Relaxed structures: AgHg2GaS4

Biaxial strain was applied to AgHg2GaS4 in the (001) plane. Positive strain is tensile. The atoms and the rest of the lattice relaxed, so that the only stress is the imposed one.

AgHg2GaS4 (I-42m), relaxed in HSE06 (our DFT code):
{"group": "I-42m", "cell": {"a": 5.851, "c": 11.14}, "sites": [["Ag", "2a", 0, 0, 0], ["Ga", "2b", 0, 0, 0.5], ["Hg", "4d", 0, 0.5, 0.25], ["S", "8i", 0.2294, 0.2294, 0.6157]]}

AgHg2GaS4 (I-42m), relaxed in r2SCAN+SOC (our DFT code):
{"group": "I-42m", "cell": {"a": 5.832, "c": 11.092}, "sites": [["Ag", "2a", 0, 0, 0], ["Ga", "2b", 0, 0, 0.5], ["Hg", "4d", 0, 0.5, 0.25], ["S", "8i", 0.2306, 0.2306, 0.615]]}

AgHg2GaS4 (I-42m), relaxed in HISS+SOC (our DFT code):
{"group": "I-42m", "cell": {"a": 5.816, "c": 11.006}, "sites": [["Ag", "2a", 0, 0, 0], ["Ga", "2b", 0, 0, 0.5], ["Hg", "4d", 0, 0.5, 0.25], ["S", "8i", 0.2282, 0.2282, 0.6167]]}

AgHg2GaS4 (I-42m), relaxed in LDA (CP2K):
{"group": "I-42m", "cell": {"a": 5.707, "c": 11.081}, "sites": [["Ag", "2a", 0, 0, 0], ["Ga", "2b", 0, 0, 0.5], ["Hg", "4d", 0, 0.5, 0.25], ["S", "8i", 0.2349, 0.2349, 0.6142]]}

AgHg2GaS4 (I-42m), -1% biaxial strain in the (001) plane, relaxed in HSE06 (our DFT code):
{"group": "I-42m", "cell": {"a": 5.793, "c": 11.3}, "sites": [["Ag", "2a", 0, 0, 0], ["Ga", "2b", 0, 0, 0.5], ["Hg", "4d", 0, 0.5, 0.25], ["S", "8i", 0.2299, 0.2299, 0.6156]]}

AgHg2GaS4 (I-42m), -1% biaxial strain in the (001) plane, relaxed in PBEsol (our DFT code):
{"group": "I-42m", "cell": {"a": 5.697, "c": 11.323}, "sites": [["Ag", "2a", 0, 0, 0], ["Ga", "2b", 0, 0, 0.5], ["Hg", "4d", 0, 0.5, 0.25], ["S", "8i", 0.2346, 0.2346, 0.6144]]}

AgHg2GaS4 (I-42m), -1% biaxial strain in the (001) plane, relaxed in r2SCAN (our DFT code):
{"group": "I-42m", "cell": {"a": 5.783, "c": 11.296}, "sites": [["Ag", "2a", 0, 0, 0], ["Ga", "2b", 0, 0, 0.5], ["Hg", "4d", 0, 0.5, 0.25], ["S", "8i", 0.2309, 0.2309, 0.6144]]}

AgHg2GaS4 (I-42m), -1% biaxial strain in the (001) plane, relaxed in r2SCAN+SOC (our DFT code):
{"group": "I-42m", "cell": {"a": 5.774, "c": 11.262}, "sites": [["Ag", "2a", 0, 0, 0], ["Ga", "2b", 0, 0, 0.5], ["Hg", "4d", 0, 0.5, 0.25], ["S", "8i", 0.231, 0.231, 0.615]]}

AgHg2GaS4 (I-42m), -1% biaxial strain in the (001) plane, relaxed in HISS+SOC (our DFT code):
{"group": "I-42m", "cell": {"a": 5.759, "c": 11.164}, "sites": [["Ag", "2a", 0, 0, 0], ["Ga", "2b", 0, 0, 0.5], ["Hg", "4d", 0, 0.5, 0.25], ["S", "8i", 0.2287, 0.2287, 0.6167]]}

AgHg2GaS4 (I-42m), -1% biaxial strain in the (001) plane, relaxed in LDA (CP2K):
{"group": "I-42m", "cell": {"a": 5.65, "c": 11.251}, "sites": [["Ag", "2a", 0, 0, 0], ["Ga", "2b", 0, 0, 0.5], ["Hg", "4d", 0, 0.5, 0.25], ["S", "8i", 0.2352, 0.2352, 0.6143]]}

AgHg2GaS4 (I-42m), +1% biaxial strain in the (001) plane, relaxed in HSE06 (our DFT code):
{"group": "I-42m", "cell": {"a": 5.91, "c": 10.977}, "sites": [["Ag", "2a", 0, 0, 0], ["Ga", "2b", 0, 0, 0.5], ["Hg", "4d", 0, 0.5, 0.25], ["S", "8i", 0.2289, 0.2289, 0.6157]]}

AgHg2GaS4 (I-42m), +1% biaxial strain in the (001) plane, relaxed in PBEsol (our DFT code):
{"group": "I-42m", "cell": {"a": 5.813, "c": 10.986}, "sites": [["Ag", "2a", 0, 0, 0], ["Ga", "2b", 0, 0, 0.5], ["Hg", "4d", 0, 0.5, 0.25], ["S", "8i", 0.2339, 0.2339, 0.6143]]}

AgHg2GaS4 (I-42m), +1% biaxial strain in the (001) plane, relaxed in r2SCAN (our DFT code):
{"group": "I-42m", "cell": {"a": 5.899, "c": 10.953}, "sites": [["Ag", "2a", 0, 0, 0], ["Ga", "2b", 0, 0, 0.5], ["Hg", "4d", 0, 0.5, 0.25], ["S", "8i", 0.23, 0.23, 0.6144]]}

AgHg2GaS4 (I-42m), +1% biaxial strain in the (001) plane, relaxed in r2SCAN+SOC (our DFT code):
{"group": "I-42m", "cell": {"a": 5.89, "c": 10.92}, "sites": [["Ag", "2a", 0, 0, 0], ["Ga", "2b", 0, 0, 0.5], ["Hg", "4d", 0, 0.5, 0.25], ["S", "8i", 0.2301, 0.2301, 0.615]]}

AgHg2GaS4 (I-42m), +1% biaxial strain in the (001) plane, relaxed in HISS+SOC (our DFT code):
{"group": "I-42m", "cell": {"a": 5.875, "c": 10.843}, "sites": [["Ag", "2a", 0, 0, 0], ["Ga", "2b", 0, 0, 0.5], ["Hg", "4d", 0, 0.5, 0.25], ["S", "8i", 0.2277, 0.2277, 0.6168]]}

AgHg2GaS4 (I-42m), +1% biaxial strain in the (001) plane, relaxed in LDA (CP2K):
{"group": "I-42m", "cell": {"a": 5.764, "c": 10.911}, "sites": [["Ag", "2a", 0, 0, 0], ["Ga", "2b", 0, 0, 0.5], ["Hg", "4d", 0, 0.5, 0.25], ["S", "8i", 0.2346, 0.2346, 0.6141]]}

AgHg2GaS4 (I-42m), +2% biaxial strain in the (001) plane, relaxed in HSE06 (our DFT code):
{"group": "I-42m", "cell": {"a": 5.968, "c": 10.813}, "sites": [["Ag", "2a", 0, 0, 0], ["Ga", "2b", 0, 0, 0.5], ["Hg", "4d", 0, 0.5, 0.25], ["S", "8i", 0.2284, 0.2284, 0.6158]]}

AgHg2GaS4 (I-42m), +2% biaxial strain in the (001) plane, relaxed in PBEsol (our DFT code):
{"group": "I-42m", "cell": {"a": 5.87, "c": 10.814}, "sites": [["Ag", "2a", 0, 0, 0], ["Ga", "2b", 0, 0, 0.5], ["Hg", "4d", 0, 0.5, 0.25], ["S", "8i", 0.2335, 0.2335, 0.6142]]}

AgHg2GaS4 (I-42m), +2% biaxial strain in the (001) plane, relaxed in r2SCAN (our DFT code):
{"group": "I-42m", "cell": {"a": 5.958, "c": 10.778}, "sites": [["Ag", "2a", 0, 0, 0], ["Ga", "2b", 0, 0, 0.5], ["Hg", "4d", 0, 0.5, 0.25], ["S", "8i", 0.2296, 0.2296, 0.6144]]}

AgHg2GaS4 (I-42m), +2% biaxial strain in the (001) plane, relaxed in r2SCAN+SOC (our DFT code):
{"group": "I-42m", "cell": {"a": 5.948, "c": 10.745}, "sites": [["Ag", "2a", 0, 0, 0], ["Ga", "2b", 0, 0, 0.5], ["Hg", "4d", 0, 0.5, 0.25], ["S", "8i", 0.2297, 0.2297, 0.615]]}

AgHg2GaS4 (I-42m), +2% biaxial strain in the (001) plane, relaxed in HISS+SOC (our DFT code):
{"group": "I-42m", "cell": {"a": 5.934, "c": 10.68}, "sites": [["Ag", "2a", 0, 0, 0], ["Ga", "2b", 0, 0, 0.5], ["Hg", "4d", 0, 0.5, 0.25], ["S", "8i", 0.2272, 0.2272, 0.6169]]}

AgHg2GaS4 (I-42m), +2% biaxial strain in the (001) plane, relaxed in LDA (CP2K):
{"group": "I-42m", "cell": {"a": 5.821, "c": 10.738}, "sites": [["Ag", "2a", 0, 0, 0], ["Ga", "2b", 0, 0, 0.5], ["Hg", "4d", 0, 0.5, 0.25], ["S", "8i", 0.2343, 0.2343, 0.614]]}

AgHg2GaS4 (I-42m), +2% biaxial strain in the (001) plane, other dimensions held, relaxed in HSE06 (our DFT code):
{"group": "I-42m", "cell": {"a": 5.968, "c": 11.139}, "sites": [["Ag", "2a", 0, 0, 0], ["Ga", "2b", 0, 0, 0.5], ["Hg", "4d", 0, 0.5, 0.25], ["S", "8i", 0.2276, 0.2276, 0.616]]}

AgHg2GaS4 (I-42m), +2% biaxial strain in the (001) plane, other dimensions held, relaxed in PBEsol (our DFT code):
{"group": "I-42m", "cell": {"a": 5.87, "c": 11.156}, "sites": [["Ag", "2a", 0, 0, 0], ["Ga", "2b", 0, 0, 0.5], ["Hg", "4d", 0, 0.5, 0.25], ["S", "8i", 0.2331, 0.2331, 0.6144]]}

AgHg2GaS4 (I-42m), +2% biaxial strain in the (001) plane, other dimensions held, relaxed in r2SCAN (our DFT code):
{"group": "I-42m", "cell": {"a": 5.958, "c": 11.126}, "sites": [["Ag", "2a", 0, 0, 0], ["Ga", "2b", 0, 0, 0.5], ["Hg", "4d", 0, 0.5, 0.25], ["S", "8i", 0.2289, 0.2289, 0.6146]]}

AgHg2GaS4 (I-42m), +2% biaxial strain in the (001) plane, other dimensions held, relaxed in r2SCAN+SOC (our DFT code):
{"group": "I-42m", "cell": {"a": 5.948, "c": 11.092}, "sites": [["Ag", "2a", 0, 0, 0], ["Ga", "2b", 0, 0, 0.5], ["Hg", "4d", 0, 0.5, 0.25], ["S", "8i", 0.229, 0.229, 0.6152]]}

AgHg2GaS4 (I-42m), +2% biaxial strain in the (001) plane, other dimensions held, relaxed in HISS+SOC (our DFT code):
{"group": "I-42m", "cell": {"a": 5.934, "c": 11.005}, "sites": [["Ag", "2a", 0, 0, 0], ["Ga", "2b", 0, 0, 0.5], ["Hg", "4d", 0, 0.5, 0.25], ["S", "8i", 0.2264, 0.2264, 0.6172]]}

AgHg2GaS4 (I-42m), +2% biaxial strain in the (001) plane, other dimensions held, relaxed in LDA (CP2K):
{"group": "I-42m", "cell": {"a": 5.821, "c": 11.081}, "sites": [["Ag", "2a", 0, 0, 0], ["Ga", "2b", 0, 0, 0.5], ["Hg", "4d", 0, 0.5, 0.25], ["S", "8i", 0.234, 0.234, 0.6142]]}
